Relaxed surfaces of GeFeCo2 (Fm-3m)

Miller indices refer to the conventional cell with roughly a = 5.7 Å. A slab's termination, or an adsorbate's site, needn't be the most stable one. Unless it was free, the lattice is the bulk crystal's, which may come from another functional.

A (110) slab (10 Co, 5 Fe and 5 Ge atoms, net moment 27.1 μB), relaxed in RPBE:
20
Lattice="4.0968 0 0 0 5.7937 0 0 0 22.3336" pbc="T T F"
Ge 0 0 6.936
Fe 0 2.897 7.102
Co 2.048 1.409 7.205
Co 2.048 4.385 7.205
Fe 2.048 0 9.135
Co 0 1.445 9.135
Ge 2.048 2.897 9.112
Co 0 4.349 9.135
Ge 0 0 11.167
Co 2.048 1.47 11.167
Fe 0 2.897 11.167
Co 2.048 4.324 11.167
Fe 2.048 0 13.199
Co 0 1.445 13.199
Ge 2.048 2.897 13.222
Co 0 4.349 13.199
Co 2.048 1.409 15.129
Co 2.048 4.385 15.129
Fe 0 2.897 15.231
Ge 0 0 15.398

A (110) slab with C added as an adsorbate (1 C, 20 Co, 10 Fe and 10 Ge atoms, net moment 52.2 μB), relaxed in RPBE with the first 24 atoms held:
41
Lattice="4.0968 5.7937 0 -4.0968 5.7937 0 0 0 22.3336" pbc="T T F"
Ge 0 0 5.686
Ge 0 5.794 5.686
Fe 0 2.897 5.852
Fe 0 8.691 5.852
Co -2.048 4.385 5.955
Co 2.048 4.385 5.955
Co -2.048 7.202 5.955
Co 2.048 7.202 5.955
Co 0 1.445 7.885
Ge -2.048 2.897 7.862
Ge 2.048 2.897 7.862
Co 0 4.349 7.885
Fe -2.048 5.794 7.885
Fe 2.048 5.794 7.885
Co 0 7.238 7.885
Co 0 10.143 7.885
Ge 0 0 9.917
Fe 0 2.897 9.917
Co -2.048 4.324 9.917
Co 2.048 4.324 9.917
Ge 0 5.794 9.917
Co -2.048 7.263 9.917
Co 2.048 7.263 9.917
Fe 0 8.691 9.917
Ge -2.048 2.897 11.949
Fe -2.048 5.741 11.932
Fe 2.048 5.846 11.932
Co 0.035 1.455 11.974
Ge 2.048 2.897 11.966
Co 0.035 4.338 11.974
Co -0.035 7.249 11.974
Co -0.035 10.132 11.974
Co -2.048 4.28 13.872
Co 2.048 7.307 13.872
Co 2.048 4.579 13.951
Co -2.048 7.009 13.951
Ge 0 0 14.131
Fe 0.091 2.897 14.077
Ge 0 5.794 14.131
Fe -0.091 8.69 14.077
C 2.048 2.897 14.59

A (110) slab with O added as an adsorbate (20 Co, 10 Fe, 10 Ge and 1 O atoms, net moment 54.6 μB), relaxed in RPBE with the first 24 atoms held:
41
Lattice="4.0968 5.7937 0 -4.0968 5.7937 0 0 0 22.3336" pbc="T T F"
Ge 0 0 5.686
Ge 0 5.794 5.686
Fe 0 2.897 5.852
Fe 0 8.691 5.852
Co -2.048 4.385 5.955
Co 2.048 4.385 5.955
Co -2.048 7.202 5.955
Co 2.048 7.202 5.955
Co 0 1.445 7.885
Ge -2.048 2.897 7.862
Ge 2.048 2.897 7.862
Co 0 4.349 7.885
Fe -2.048 5.794 7.885
Fe 2.048 5.794 7.885
Co 0 7.238 7.885
Co 0 10.143 7.885
Ge 0 0 9.917
Fe 0 2.897 9.917
Co -2.048 4.324 9.917
Co 2.048 4.324 9.917
Ge 0 5.794 9.917
Co -2.048 7.263 9.917
Co 2.048 7.263 9.917
Fe 0 8.691 9.917
Ge 2.04 2.897 11.915
Fe -2.053 5.805 11.946
Fe 2.044 5.783 11.946
Co -0.002 1.448 11.965
Ge -2.035 2.897 11.978
Co -0.002 4.346 11.965
Co -0.014 7.246 11.957
Co -0.014 10.135 11.957
Co 2.035 4.317 13.906
Co -2.07 4.411 13.872
Co 2.027 7.176 13.872
Co -2.062 7.27 13.906
Fe 0.064 8.691 14.019
Fe -0.085 2.897 14.092
Ge -0.036 5.836 14.118
Ge 4.061 5.751 14.118
O 1.521 2.897 15.107

A (110) slab with O added as an adsorbate (20 Co, 10 Fe, 10 Ge and 1 O atoms, net moment 54.4 μB), relaxed in RPBE with the first 24 atoms held:
41
Lattice="4.0968 5.7937 0 -4.0968 5.7937 0 0 0 22.3336" pbc="T T F"
Ge 0 0 5.686
Ge 0 5.794 5.686
Fe 0 2.897 5.852
Fe 0 8.691 5.852
Co -2.048 4.385 5.955
Co 2.048 4.385 5.955
Co -2.048 7.202 5.955
Co 2.048 7.202 5.955
Co 0 1.445 7.885
Ge -2.048 2.897 7.862
Ge 2.048 2.897 7.862
Co 0 4.349 7.885
Fe -2.048 5.794 7.885
Fe 2.048 5.794 7.885
Co 0 7.238 7.885
Co 0 10.143 7.885
Ge 0 0 9.917
Fe 0 2.897 9.917
Co -2.048 4.324 9.917
Co 2.048 4.324 9.917
Ge 0 5.794 9.917
Co -2.048 7.263 9.917
Co 2.048 7.263 9.917
Fe 0 8.691 9.917
Ge 2.048 2.897 11.937
Fe -2.048 5.763 11.941
Fe 2.048 5.825 11.941
Co 0.021 1.462 11.969
Ge -2.048 2.897 11.955
Co 0.021 4.331 11.969
Co -0.021 7.256 11.969
Co -0.021 10.125 11.969
Co -2.048 4.32 13.871
Co 2.048 4.523 13.909
Co -2.048 7.064 13.909
Co 2.048 7.267 13.871
Ge 0 0 14.111
Fe 0.076 2.897 14.106
Ge 0 5.794 14.111
Fe -0.076 8.691 14.106
O 2.048 2.897 14.943

A (110) slab (20 Co, 10 Fe and 10 Ge atoms, net moment 54.3 μB), relaxed in RPBE with the first 24 atoms held:
40
Lattice="4.0968 5.7937 0 -4.0968 5.7937 0 0 0 22.3336" pbc="T T F"
Ge 0 0 5.686
Ge 0 5.794 5.686
Fe 0 2.897 5.852
Fe 0 8.691 5.852
Co -2.048 4.385 5.955
Co 2.048 4.385 5.955
Co -2.048 7.202 5.955
Co 2.048 7.202 5.955
Co 0 1.445 7.885
Ge -2.048 2.897 7.862
Ge 2.048 2.897 7.862
Co 0 4.349 7.885
Fe -2.048 5.794 7.885
Fe 2.048 5.794 7.885
Co 0 7.238 7.885
Co 0 10.143 7.885
Ge 0 0 9.917
Fe 0 2.897 9.917
Co -2.048 4.324 9.917
Co 2.048 4.324 9.917
Ge 0 5.794 9.917
Co -2.048 7.263 9.917
Co 2.048 7.263 9.917
Fe 0 8.691 9.917
Co 0 1.445 11.948
Co 0 4.349 11.948
Fe -2.048 5.793 11.948
Fe 2.048 5.794 11.948
Co 0 7.239 11.948
Co 0 10.143 11.948
Ge -2.048 2.897 11.972
Ge 2.048 2.897 11.972
Co -2.048 4.383 13.881
Co 2.048 4.385 13.88
Co -2.048 7.202 13.88
Co 2.048 7.204 13.881
Fe 0 2.897 13.982
Fe 0 8.691 13.982
Ge 0 0 14.143
Ge 0 5.794 14.143
